Relaxed structures: Cs2TaBr6

In Cs2TaBr6, every Cs atom was replaced by K or Rb. Each began in the structure of Cs2TaBr6, and the atoms and the lattice relaxed within its symmetry.

Cs2TaBr6 (Fm-3m), relaxed in PBEsol (our DFT code):
{"group": "Fm-3m", "cell": {"a": 10.642}, "sites": [["Br", "24e", 0, 0, 0.2399], ["Cs", "8c", 0.25, 0.25, 0.25], ["Ta", "4a", 0, 0, 0]]}

Cs2TaBr6 (Fm-3m), relaxed in LDA (VASP):
{"group": "Fm-3m", "cell": {"a": 10.347}, "sites": [["Br", "24e", 0, 0, 0.2454], ["Cs", "8c", 0.25, 0.25, 0.25], ["Ta", "4a", 0, 0, 0]]}

Cs2TaBr6 (Fm-3m), relaxed in BEEF-vdW (VASP):
{"group": "Fm-3m", "cell": {"a": 11.208}, "sites": [["Br", "24e", 0, 0, 0.232], ["Cs", "8c", 0.25, 0.25, 0.25], ["Ta", "4a", 0, 0, 0]]}

Cs2TaBr6 (Fm-3m), relaxed in HSE06 (our DFT code):
{"group": "Fm-3m", "cell": {"a": 10.993}, "sites": [["Br", "24e", 0, 0, 0.2331], ["Cs", "8c", 0.25, 0.25, 0.25], ["Ta", "4a", 0, 0, 0]]}

Cs2TaBr6 (Fm-3m), relaxed in WC (SIESTA):
{"group": "Fm-3m", "cell": {"a": 10.584}, "sites": [["Br", "24e", 0, 0, 0.2415], ["Cs", "8c", 0.25, 0.25, 0.25], ["Ta", "4a", 0, 0, 0]]}

K2TaBr6 (Fm-3m), unstable to distortion according to a learned potential, relaxed in PBEsol (our DFT code):
{"group": "Fm-3m", "cell": {"a": 10.335}, "sites": [["Br", "24e", 0, 0, 0.2463], ["K", "8c", 0.25, 0.25, 0.25], ["Ta", "4a", 0, 0, 0]]}

K2TaBr6 (Fm-3m), unstable to distortion according to a learned potential, relaxed in LDA (VASP):
{"group": "Fm-3m", "cell": {"a": 10.074}, "sites": [["Br", "24e", 0, 0, 0.2509], ["K", "8c", 0.25, 0.25, 0.25], ["Ta", "4a", 0, 0, 0]]}

K2TaBr6 (Fm-3m), unstable to distortion according to a learned potential, relaxed in HSE06 (our DFT code):
{"group": "Fm-3m", "cell": {"a": 10.59}, "sites": [["Br", "24e", 0, 0, 0.2412], ["K", "8c", 0.25, 0.25, 0.25], ["Ta", "4a", 0, 0, 0]]}

K2TaBr6 (Fm-3m), unstable to distortion according to a learned potential, relaxed in WC (SIESTA):
{"group": "Fm-3m", "cell": {"a": 10.302}, "sites": [["Br", "24e", 0, 0, 0.2472], ["K", "8c", 0.25, 0.25, 0.25], ["Ta", "4a", 0, 0, 0]]}

Rb2TaBr6 (Fm-3m), relaxed in PBEsol (our DFT code):
{"group": "Fm-3m", "cell": {"a": 10.447}, "sites": [["Br", "24e", 0, 0, 0.244], ["Rb", "8c", 0.25, 0.25, 0.25], ["Ta", "4a", 0, 0, 0]]}

Rb2TaBr6 (Fm-3m), relaxed in LDA (VASP):
{"group": "Fm-3m", "cell": {"a": 10.166}, "sites": [["Br", "24e", 0, 0, 0.2491], ["Rb", "8c", 0.25, 0.25, 0.25], ["Ta", "4a", 0, 0, 0]]}

Rb2TaBr6 (Fm-3m), relaxed in BEEF-vdW (VASP):
{"group": "Fm-3m", "cell": {"a": 10.922}, "sites": [["Br", "24e", 0, 0, 0.2374], ["Rb", "8c", 0.25, 0.25, 0.25], ["Ta", "4a", 0, 0, 0]]}

Rb2TaBr6 (Fm-3m), relaxed in HSE06 (our DFT code):
{"group": "Fm-3m", "cell": {"a": 10.739}, "sites": [["Br", "24e", 0, 0, 0.2382], ["Rb", "8c", 0.25, 0.25, 0.25], ["Ta", "4a", 0, 0, 0]]}

Rb2TaBr6 (Fm-3m), relaxed in WC (SIESTA):
{"group": "Fm-3m", "cell": {"a": 10.405}, "sites": [["Br", "24e", 0, 0, 0.2452], ["Rb", "8c", 0.25, 0.25, 0.25], ["Ta", "4a", 0, 0, 0]]}

Rb2TaBr6 (Fm-3m), held on the lattice of Cs2TaBr6, relaxed in r2SCAN (our DFT code):
{"group": "Fm-3m", "cell": {"a": 10.85}, "sites": [["Br", "24e", 0, 0, 0.237], ["Rb", "8c", 0.25, 0.25, 0.25], ["Ta", "4a", 0, 0, 0]]}

Rb2TaBr6 (Fm-3m), held on the lattice of Cs2TaBr6, relaxed in PBEsol (our DFT code):
{"group": "Fm-3m", "cell": {"a": 10.642}, "sites": [["Br", "24e", 0, 0, 0.2401], ["Rb", "8c", 0.25, 0.25, 0.25], ["Ta", "4a", 0, 0, 0]]}

Rb2TaBr6 (Fm-3m), held on the lattice of Cs2TaBr6, relaxed in LDA (VASP):
{"group": "Fm-3m", "cell": {"a": 10.35}, "sites": [["Br", "24e", 0, 0, 0.2455], ["Rb", "8c", 0.25, 0.25, 0.25], ["Ta", "4a", 0, 0, 0]]}

Rb2TaBr6 (Fm-3m), held on the lattice of Cs2TaBr6, relaxed in HSE06 (our DFT code):
{"group": "Fm-3m", "cell": {"a": 11.002}, "sites": [["Br", "24e", 0, 0, 0.2331], ["Rb", "8c", 0.25, 0.25, 0.25], ["Ta", "4a", 0, 0, 0]]}

Rb2TaBr6 (Fm-3m), held on the lattice of Cs2TaBr6, relaxed in WC (SIESTA):
{"group": "Fm-3m", "cell": {"a": 10.583}, "sites": [["Br", "24e", 0, 0, 0.2416], ["Rb", "8c", 0.25, 0.25, 0.25], ["Ta", "4a", 0, 0, 0]]}
